Relaxed structures from a DFT study of SiF3 adsorbed on Mo(321)

They can include metastable forms and reference structures, such as a clean host or a free molecule. Learned potentials proposed many of the starting structures, and made any amorphous part.

A slab (F3Mo66Si), relaxed in rev-vdW-DF2 with the first 30 atoms held:
70
Lattice="9.9571 0 0 -1.9914 11.1768 0 0 0 25" pbc="T T F"
Mo 0 0 6
Mo 7.966 1.863 6
Mo 5.974 3.726 6
Mo 3.983 5.588 6
Mo 1.991 7.451 6
Mo 0 9.314 6
Mo 2.987 0.532 6.841
Mo 0.996 2.395 6.841
Mo 8.961 4.258 6.841
Mo 6.97 6.121 6.841
Mo 4.978 7.983 6.841
Mo 2.987 9.846 6.841
Mo 5.974 1.065 7.683
Mo 3.983 2.927 7.683
Mo 1.991 4.79 7.683
Mo 0 6.653 7.683
Mo 7.966 8.516 7.683
Mo 5.974 10.379 7.683
Mo 8.961 1.597 8.525
Mo 6.97 3.46 8.525
Mo 4.978 5.322 8.525
Mo 2.987 7.185 8.525
Mo 0.996 9.048 8.525
Mo -0.996 10.911 8.525
Mo 3.983 0.266 9.366
Mo 1.991 2.129 9.366
Mo 0 3.992 9.366
Mo 7.966 5.854 9.366
Mo 5.974 7.717 9.366
Mo 3.983 9.58 9.366
Mo 6.995 0.789 10.215
Mo 4.997 2.657 10.212
Mo 3.006 4.516 10.217
Mo 1.008 6.38 10.225
Mo -0.971 8.232 10.208
Mo 6.998 10.104 10.219
Mo 0.04 1.306 11.065
Mo 8.008 3.171 11.071
Mo 6.017 5.032 11.071
Mo 4.022 6.885 11.057
Mo 2.036 8.75 11.073
Mo 0.046 10.611 11.078
Mo 3.022 1.837 11.898
Mo 1.027 3.697 11.909
Mo -0.959 5.572 11.928
Mo 7.001 7.432 11.885
Mo 5.008 9.298 11.896
Mo 3.027 11.166 11.904
Mo 7.982 0.519 12.771
Mo 6.007 2.379 12.76
Mo 4.015 4.233 12.773
Mo 2.027 6.08 12.773
Mo 0.03 7.975 12.845
Mo 7.972 9.829 12.752
Mo 0.959 1.078 13.477
Mo 8.944 2.954 13.492
Mo 6.953 4.822 13.493
Mo 4.958 6.658 13.473
Mo 2.995 8.514 13.463
Mo 0.972 10.411 13.503
Mo 3.964 1.57 14.219
Mo 1.978 3.409 14.235
Mo 5.922 9.039 14.212
Mo 3.969 10.894 14.223
Mo 0.064 5.246 14.273
Mo 7.867 7.169 14.255
Si 0.375 8.047 15.329
F 0.738 6.542 16.053
F -1.141 8.139 16.125
F 1.217 8.978 16.357

A slab (F3Mo66Si), relaxed in rev-vdW-DF2 with the first 30 atoms held:
70
Lattice="9.9571 0 0 -1.9914 11.1768 0 0 0 25" pbc="T T F"
Mo 0 0 6
Mo 7.966 1.863 6
Mo 5.974 3.726 6
Mo 3.983 5.588 6
Mo 1.991 7.451 6
Mo 0 9.314 6
Mo 2.987 0.532 6.841
Mo 0.996 2.395 6.841
Mo 8.961 4.258 6.841
Mo 6.97 6.121 6.841
Mo 4.978 7.983 6.841
Mo 2.987 9.846 6.841
Mo 5.974 1.065 7.683
Mo 3.983 2.927 7.683
Mo 1.991 4.79 7.683
Mo 0 6.653 7.683
Mo 7.966 8.516 7.683
Mo 5.974 10.379 7.683
Mo 8.961 1.597 8.525
Mo 6.97 3.46 8.525
Mo 4.978 5.322 8.525
Mo 2.987 7.185 8.525
Mo 0.996 9.048 8.525
Mo -0.996 10.911 8.525
Mo 3.983 0.266 9.366
Mo 1.991 2.129 9.366
Mo 0 3.992 9.366
Mo 7.966 5.854 9.366
Mo 5.974 7.717 9.366
Mo 3.983 9.58 9.366
Mo 6.991 0.793 10.217
Mo 4.995 2.655 10.227
Mo 3.014 4.509 10.208
Mo 1.021 6.376 10.217
Mo -0.973 8.239 10.214
Mo 6.989 10.105 10.213
Mo 0.043 1.304 11.067
Mo 8.005 3.169 11.069
Mo 6.022 5.021 11.078
Mo 4.029 6.888 11.074
Mo 2.031 8.757 11.065
Mo 0.04 10.622 11.066
Mo 3.032 1.838 11.914
Mo 1.032 3.707 11.904
Mo -0.963 5.569 11.906
Mo 7.006 7.426 11.911
Mo 5.016 9.296 11.897
Mo 3.021 11.146 11.904
Mo 7.998 0.516 12.774
Mo 6.008 2.35 12.769
Mo 4.018 4.25 12.847
Mo 2.007 6.11 12.755
Mo 0.015 7.973 12.766
Mo 7.994 9.834 12.765
Mo 0.982 1.075 13.482
Mo 8.954 2.935 13.469
Mo 6.98 4.779 13.529
Mo 4.952 6.705 13.479
Mo 2.945 8.538 13.477
Mo 0.972 10.409 13.493
Mo 1.913 3.458 14.213
Mo -0.001 5.32 14.225
Mo 7.966 7.185 14.217
Mo 5.952 9.03 14.22
Mo 3.962 10.868 14.233
Mo 4.034 1.517 14.272
Si 4.662 4.24 15.273
F 6.273 4.384 15.756
F 4.455 2.743 16.122
F 3.984 5.188 16.401

A slab (F3Mo66Si), relaxed in rev-vdW-DF2 with the first 30 atoms held:
70
Lattice="9.9571 0 0 -1.9914 11.1768 0 0 0 25" pbc="T T F"
Mo 0 0 6
Mo 7.966 1.863 6
Mo 5.974 3.726 6
Mo 3.983 5.588 6
Mo 1.991 7.451 6
Mo 0 9.314 6
Mo 2.987 0.532 6.841
Mo 0.996 2.395 6.841
Mo 8.961 4.258 6.841
Mo 6.97 6.121 6.841
Mo 4.978 7.983 6.841
Mo 2.987 9.846 6.841
Mo 5.974 1.065 7.683
Mo 3.983 2.927 7.683
Mo 1.991 4.79 7.683
Mo 0 6.653 7.683
Mo 7.966 8.516 7.683
Mo 5.974 10.379 7.683
Mo 8.961 1.597 8.525
Mo 6.97 3.46 8.525
Mo 4.978 5.322 8.525
Mo 2.987 7.185 8.525
Mo 0.996 9.048 8.525
Mo -0.996 10.911 8.525
Mo 3.983 0.266 9.366
Mo 1.991 2.129 9.366
Mo 0 3.992 9.366
Mo 7.966 5.854 9.366
Mo 5.974 7.717 9.366
Mo 3.983 9.58 9.366
Mo 6.995 0.793 10.216
Mo 5.004 2.654 10.216
Mo 3.013 4.52 10.222
Mo 1.014 6.376 10.218
Mo -0.973 8.241 10.213
Mo 6.995 10.111 10.209
Mo 0.045 1.307 11.065
Mo 8.009 3.174 11.075
Mo 6.018 5.027 11.075
Mo 4.018 6.892 11.066
Mo 2.032 8.749 11.074
Mo 0.041 10.619 11.066
Mo 3.028 1.84 11.902
Mo 1.031 3.716 11.914
Mo -0.967 5.584 11.925
Mo 6.983 7.444 11.865
Mo 5.021 9.301 11.901
Mo 3.027 11.152 11.901
Mo 7.996 0.513 12.768
Mo 6.004 2.377 12.765
Mo 4.004 4.238 12.767
Mo 2.013 6.098 12.787
Mo 0.042 7.967 12.766
Mo 7.995 9.824 12.763
Mo 0.972 1.079 13.478
Mo 8.953 2.943 13.463
Mo 6.946 4.798 13.508
Mo 4.963 6.697 13.46
Mo 2.959 8.542 13.488
Mo 0.968 10.395 13.481
Mo 3.975 1.566 14.214
Mo 1.991 3.425 14.226
Mo 7.911 7.212 14.236
Mo 5.971 9.026 14.244
Mo 3.971 10.877 14.216
Mo 0.008 5.279 14.284
F 6.875 4.364 16.197
Si 7.813 5.712 16.264
F -0.623 5.004 16.523
F 7.505 6.28 17.734

A slab (F3Mo66Si), relaxed in rev-vdW-DF2 with the first 30 atoms held:
70
Lattice="9.9571 0 0 -1.9914 11.1768 0 0 0 25" pbc="T T F"
Mo 0 0 6
Mo 7.966 1.863 6
Mo 5.974 3.726 6
Mo 3.983 5.588 6
Mo 1.991 7.451 6
Mo 0 9.314 6
Mo 2.987 0.532 6.841
Mo 0.996 2.395 6.841
Mo 8.961 4.258 6.841
Mo 6.97 6.121 6.841
Mo 4.978 7.983 6.841
Mo 2.987 9.846 6.841
Mo 5.974 1.065 7.683
Mo 3.983 2.927 7.683
Mo 1.991 4.79 7.683
Mo 0 6.653 7.683
Mo 7.966 8.516 7.683
Mo 5.974 10.379 7.683
Mo 8.961 1.597 8.525
Mo 6.97 3.46 8.525
Mo 4.978 5.322 8.525
Mo 2.987 7.185 8.525
Mo 0.996 9.048 8.525
Mo -0.996 10.911 8.525
Mo 3.983 0.266 9.366
Mo 1.991 2.129 9.366
Mo 0 3.992 9.366
Mo 7.966 5.854 9.366
Mo 5.974 7.717 9.366
Mo 3.983 9.58 9.366
Mo 6.995 0.791 10.219
Mo 4.994 2.651 10.221
Mo 3.011 4.516 10.222
Mo 1.02 6.375 10.214
Mo -0.972 8.242 10.211
Mo 6.992 10.106 10.216
Mo 7.986 3.166 11.017
Mo 0.039 1.311 11.079
Mo 6.021 5.025 11.079
Mo 4.028 6.885 11.074
Mo 2.033 8.751 11.069
Mo 0.038 10.624 11.067
Mo 3.026 1.85 11.911
Mo 1.036 3.719 11.917
Mo -0.965 5.564 11.902
Mo 7.007 7.433 11.901
Mo 5.017 9.293 11.904
Mo 3.025 11.15 11.901
Mo 7.996 0.517 12.774
Mo 6.012 2.376 12.765
Mo 4.021 4.238 12.783
Mo 2.016 6.093 12.78
Mo 0.039 7.959 12.755
Mo 7.997 9.829 12.772
Mo 0.978 1.062 13.485
Mo 8.976 2.945 13.516
Mo 6.962 4.808 13.483
Mo 4.949 6.675 13.488
Mo 2.958 8.526 13.481
Mo 0.967 10.395 13.481
Mo 3.994 1.554 14.221
Mo 7.93 7.2 14.217
Mo 5.95 9.021 14.226
Mo 3.968 10.877 14.221
Mo 1.999 3.402 14.256
Mo -0.047 5.406 14.274
Si -0.483 3.13 15.957
F 1.154 2.921 16.392
F -0.468 4.768 16.455
F 8.757 2.442 17.216
